Relaxed structures: Fm-3m Cs2PbCl6(110) on F-43m InP(110)

1 cell of Cs2PbCl6(110) on 3 of InP(110), with [1-10] along [1-1-2]; the film is strained by −1.8% and −1.8% in the plane and +1.5% along its normal. The learned potential PET-MAD placed the film on the substrate, for up to three pairs of terminations. DFT then relaxed up to 6 Å on each side of the interface, with the rest of the substrate held and the rest of the film rigid, and the same atoms of each slab alone.

The interface (30 Cl, 10 Cs, 33 In, 33 P and 5 Pb atoms), relaxed in r2SCAN+rVV10:
111
Lattice="4.162 5.886 0 -8.3241 5.886 0 0 0 56" pbc="T T F"
P -2.083 4.235 7.07
P 2.079 4.235 7.07
P -2.083 10.121 7.07
In -4.165 5.468 7.731
In -0.003 5.468 7.731
In -4.165 11.354 7.731
In -2.078 2.93 9.29
In -6.24 8.816 9.29
In -2.078 8.816 9.29
P 0.002 1.466 9.39
P -4.16 7.352 9.39
P 0.002 7.352 9.39
P -2.08 4.383 11.424
P 2.082 4.383 11.424
P -2.08 10.269 11.424
In -4.16 5.865 11.484
In 0.002 5.865 11.484
In -4.16 11.752 11.484
P 0 1.472 13.53
In -2.081 2.943 13.53
In 2.081 2.943 13.53
P -4.162 7.357 13.53
P 0 7.357 13.53
In -2.081 8.829 13.53
In 0 0 15.611
P -6.243 4.414 15.611
P -2.081 4.415 15.611
P 2.081 4.415 15.611
In -4.162 5.886 15.611
In 0 5.886 15.611
P 0 1.472 17.692
In -2.081 2.943 17.692
In 2.081 2.943 17.692
P -4.162 7.357 17.692
P 0 7.357 17.692
In -2.081 8.829 17.692
In 0 0 19.773
P -6.243 4.414 19.773
P -2.081 4.415 19.773
P 2.081 4.415 19.773
In -4.162 5.886 19.773
In 0 5.886 19.773
P 0 1.472 21.854
In -2.081 2.943 21.854
In 2.081 2.943 21.854
P -4.162 7.357 21.854
P 0 7.357 21.854
In -2.081 8.829 21.854
P 2.064 4.464 23.868
In -8.304 5.882 23.929
In -4.151 5.868 23.92
P -2.087 4.37 23.98
In -0.048 5.908 23.956
P -2.076 10.269 23.98
In -6.259 8.784 25.84
P -0.022 1.478 26.011
P -4.149 7.373 26.007
P -0.003 7.342 26.071
In -2.097 2.975 26.16
In -2.066 8.873 26.162
In -4.194 5.511 27.714
P 2.085 4.484 27.833
In -8.14 5.762 27.967
In -0.208 5.76 28.067
P -2.157 4.216 28.379
P -2.06 10.108 28.413
Cl -6.022 8.839 29.261
Cl -0.368 1.009 30.127
Cl -0.093 6.896 30.248
Pb 2.132 4.827 31.899
Cs -2.188 3.314 32.104
Cl -4.078 9.177 32.194
Cs -6.245 6.247 32.439
Cl 0.851 3.393 33.757
Cl 2.965 6.357 33.864
Cl -3.076 6.17 34.09
Cl -0.992 9.128 34.09
Cs -4.274 9.228 35.767
Cl -2.073 3.252 35.924
Pb -4.125 4.707 35.919
Cl -6.201 6.183 35.903
Cs 0.064 6.152 35.938
Cl -3.119 6.18 37.709
Cl -1.031 9.163 37.711
Cl 1.047 3.278 37.804
Cl 3.127 6.175 37.804
Cs -2.089 3.26 39.62
Pb 2.085 4.728 39.619
Cs -6.225 6.197 39.62
Cl 0.018 6.182 39.619
Cl -4.17 9.162 39.621
Cl 1.05 3.277 41.434
Cl 3.124 6.18 41.433
Cl -3.116 6.175 41.528
Cl -1.034 9.164 41.528
Cl -2.089 3.276 43.345
Pb -4.158 4.728 43.343
Cl -6.225 6.181 43.343
Cs 0.018 6.197 43.344
Cs -4.17 9.146 43.343
Cl -3.137 6.177 45.172
Cl -1.016 9.163 45.172
Cl 1.071 3.288 45.269
Cl 3.105 6.156 45.269
Cs -2.013 3.209 46.985
Cs -6.298 6.238 46.997
Pb 2.085 4.724 47.141
Cl 0.005 6.196 47.059
Cl -4.16 9.139 47.064
Cl 1.025 3.224 48.844
Cl 3.14 6.227 48.846

The strained slab of Fm-3m Cs2PbCl6(110) alone (30 Cl, 10 Cs and 5 Pb atoms), relaxed in r2SCAN+rVV10:
45
Lattice="4.162 5.886 0 -8.3241 5.886 0 0 0 32" pbc="T T F"
Cl 1.012 3.22 6.778
Cl 3.147 6.238 6.777
Pb 2.08 4.728 8.473
Cs -6.303 6.244 8.648
Cl -0.001 6.201 8.583
Cl -4.162 9.142 8.579
Cs -2.019 3.213 8.655
Cl 1.065 3.291 10.361
Cl 3.099 6.165 10.36
Cl -3.132 6.182 10.469
Cl -1.029 9.165 10.47
Cl -2.094 3.263 12.291
Pb -4.162 4.732 12.291
Cl -6.23 6.2 12.289
Cs 0.035 6.178 12.271
Cs -4.195 9.169 12.27
Cl -3.125 6.184 14.095
Cl -1.036 9.167 14.097
Cl 1.041 3.282 14.191
Cl 3.122 6.179 14.19
Cs -2.095 3.264 16.006
Pb 2.08 4.732 16.005
Cs -6.23 6.201 16.006
Cl 0.012 6.186 16.005
Cl -4.176 9.166 16.007
Cl 1.045 3.281 17.82
Cl 3.118 6.184 17.819
Cl -3.121 6.179 17.914
Cl -1.04 9.168 17.914
Cl -2.095 3.28 19.731
Pb -4.163 4.732 19.729
Cl -6.231 6.186 19.729
Cs 0.013 6.201 19.73
Cs -4.176 9.15 19.73
Cl -3.143 6.181 21.558
Cl -1.022 9.167 21.558
Cl 1.066 3.292 21.655
Cl 3.099 6.16 21.655
Cs -2.019 3.213 23.371
Cs -6.304 6.242 23.383
Cl -0.001 6.2 23.445
Pb 2.079 4.728 23.526
Cl -4.166 9.143 23.451
Cl 1.019 3.228 25.23
Cl 3.134 6.231 25.232
